Relaxed surfaces of NaIr2Si2 (I4/mmm)

Miller indices refer to the conventional cell with roughly a = 4.1 Å, c = 9.9 Å. A slab's termination, or an adsorbate's site, needn't be the most stable one. Unless it was free, the lattice is the bulk crystal's, which may come from another functional.

A (001) slab with OH added as an adsorbate (HIr16Na8OSi16), relaxed in r2SCAN with the first 22 atoms held:
42
Lattice="5.7619 5.7619 0 -5.7619 5.7619 0 0 0 24.6178" pbc="T T F"
Na 0 0 6.247
Na 0 5.762 6.247
Si 0 2.881 7.455
Si -2.881 5.762 7.455
Si 2.881 5.762 7.455
Si 0 8.643 7.455
Ir -1.446 1.446 8.642
Ir 1.446 1.446 8.642
Ir -4.316 4.316 8.642
Ir -1.446 4.316 8.642
Ir 1.446 4.316 8.642
Ir 4.316 4.316 8.642
Ir -1.446 7.208 8.642
Ir 1.446 7.208 8.642
Si 0 0 9.836
Si 0 5.762 9.836
Si -2.881 2.881 9.862
Si 2.881 2.881 9.862
Na 0 2.881 11.059
Na -2.881 5.762 11.059
Na 2.881 5.762 11.059
Na 0 8.643 11.059
Si 0 0.014 12.27
Si -2.864 2.884 12.287
Si 2.864 2.884 12.287
Si 0 5.741 12.257
Ir -4.308 4.341 13.491
Ir -1.437 4.33 13.497
Ir 1.437 4.33 13.497
Ir 4.308 4.341 13.491
Ir -4.324 7.195 13.499
Ir -1.456 7.176 13.465
Ir 1.456 7.176 13.465
Ir 4.324 7.195 13.499
Si 0 8.631 14.56
Si 0 2.882 14.703
Si -2.878 5.767 14.712
Si 2.878 5.767 14.712
Na -2.79 8.669 15.919
Na 2.79 8.669 15.919
O 0 8.481 16.265
H 0 7.536 16.468

A (001) slab with OH added as an adsorbate (HIr16Na8OSi16), relaxed in r2SCAN with the first 22 atoms held:
42
Lattice="5.7619 5.7619 0 -5.7619 5.7619 0 0 0 24.6178" pbc="T T F"
Na 0 0 6.247
Na 0 5.762 6.247
Si 0 2.881 7.455
Si -2.881 5.762 7.455
Si 2.881 5.762 7.455
Si 0 8.643 7.455
Ir -1.446 1.446 8.642
Ir 1.446 1.446 8.642
Ir -4.316 4.316 8.642
Ir -1.446 4.316 8.642
Ir 1.446 4.316 8.642
Ir 4.316 4.316 8.642
Ir -1.446 7.208 8.642
Ir 1.446 7.208 8.642
Si 0 0 9.836
Si 0 5.762 9.836
Si -2.881 2.881 9.862
Si 2.881 2.881 9.862
Na 0 2.881 11.059
Na -2.881 5.762 11.059
Na 2.881 5.762 11.059
Na 0 8.643 11.059
Si 0.001 0.011 12.262
Si -0.001 5.773 12.262
Si -2.881 8.628 12.277
Si 2.881 8.641 12.303
Ir -1.428 1.44 13.524
Ir 1.426 1.443 13.483
Ir -1.429 4.33 13.482
Ir 1.417 4.304 13.463
Ir -1.426 7.205 13.483
Ir 1.428 7.202 13.524
Ir -1.417 10.066 13.463
Ir 1.429 10.092 13.482
Si 2.881 5.719 14.61
Si 0 2.887 14.707
Si -2.881 5.783 14.676
Si 0 8.649 14.707
Na -2.881 3.052 15.838
Na 2.881 2.974 15.952
O 2.881 5.345 16.272
H 2.881 6.052 16.919

A (001) slab with H2O added as an adsorbate (H2Ir16Na8OSi16), relaxed in r2SCAN with the first 22 atoms held:
43
Lattice="5.7619 5.7619 0 -5.7619 5.7619 0 0 0 24.6178" pbc="T T F"
Na 0 0 6.247
Na 0 5.762 6.247
Si 0 2.881 7.455
Si -2.881 5.762 7.455
Si 2.881 5.762 7.455
Si 0 8.643 7.455
Ir -1.446 1.446 8.642
Ir 1.446 1.446 8.642
Ir -4.316 4.316 8.642
Ir -1.446 4.316 8.642
Ir 1.446 4.316 8.642
Ir 4.316 4.316 8.642
Ir -1.446 7.208 8.642
Ir 1.446 7.208 8.642
Si 0 0 9.836
Si 0 5.762 9.836
Si -2.881 2.881 9.862
Si 2.881 2.881 9.862
Na 0 2.881 11.059
Na -2.881 5.762 11.059
Na 2.881 5.762 11.059
Na 0 8.643 11.059
Si -0.001 0.001 12.261
Si -2.88 2.88 12.279
Si 2.879 2.883 12.287
Si 0 5.763 12.259
Ir -1.437 1.437 13.477
Ir 1.435 1.437 13.481
Ir -4.326 4.326 13.472
Ir -1.437 4.327 13.473
Ir 1.434 4.328 13.481
Ir 4.325 4.327 13.482
Ir -1.437 7.199 13.476
Ir 1.435 7.199 13.474
Si -0.003 2.882 14.666
Si -2.883 5.759 14.664
Si 2.88 5.765 14.666
Si 0.003 8.645 14.665
Na -2.879 2.881 15.894
Na 2.796 2.969 16.02
H -1.937 6.603 17.066
H -0.856 7.661 17.091
O -1.703 7.436 17.508

A (001) slab with H2O added as an adsorbate (H2Ir16Na8OSi16), relaxed in r2SCAN with the first 22 atoms held:
43
Lattice="5.7619 5.7619 0 -5.7619 5.7619 0 0 0 24.6178" pbc="T T F"
Na 0 0 6.247
Na 0 5.762 6.247
Si 0 2.881 7.455
Si -2.881 5.762 7.455
Si 2.881 5.762 7.455
Si 0 8.643 7.455
Ir -1.446 1.446 8.642
Ir 1.446 1.446 8.642
Ir -4.316 4.316 8.642
Ir -1.446 4.316 8.642
Ir 1.446 4.316 8.642
Ir 4.316 4.316 8.642
Ir -1.446 7.208 8.642
Ir 1.446 7.208 8.642
Si 0 0 9.836
Si 0 5.762 9.836
Si -2.881 2.881 9.862
Si 2.881 2.881 9.862
Na 0 2.881 11.059
Na -2.881 5.762 11.059
Na 2.881 5.762 11.059
Na 0 8.643 11.059
Si 0.002 0.001 12.259
Si -0.002 5.763 12.259
Si -2.881 8.641 12.287
Si 2.881 8.642 12.279
Ir -1.433 1.437 13.474
Ir 1.436 1.435 13.484
Ir -1.434 4.323 13.473
Ir 1.435 4.327 13.478
Ir 4.327 4.327 13.478
Ir -1.436 7.197 13.484
Ir 1.433 7.199 13.474
Ir 1.434 10.085 13.473
Si 0.002 2.881 14.669
Si -2.881 5.752 14.66
Si 2.881 5.768 14.66
Si -0.002 8.642 14.669
Na 2.881 8.628 15.875
Na 2.881 3.017 15.974
H -3.631 6.725 17.451
H -2.13 6.725 17.451
O -2.881 7.254 17.753
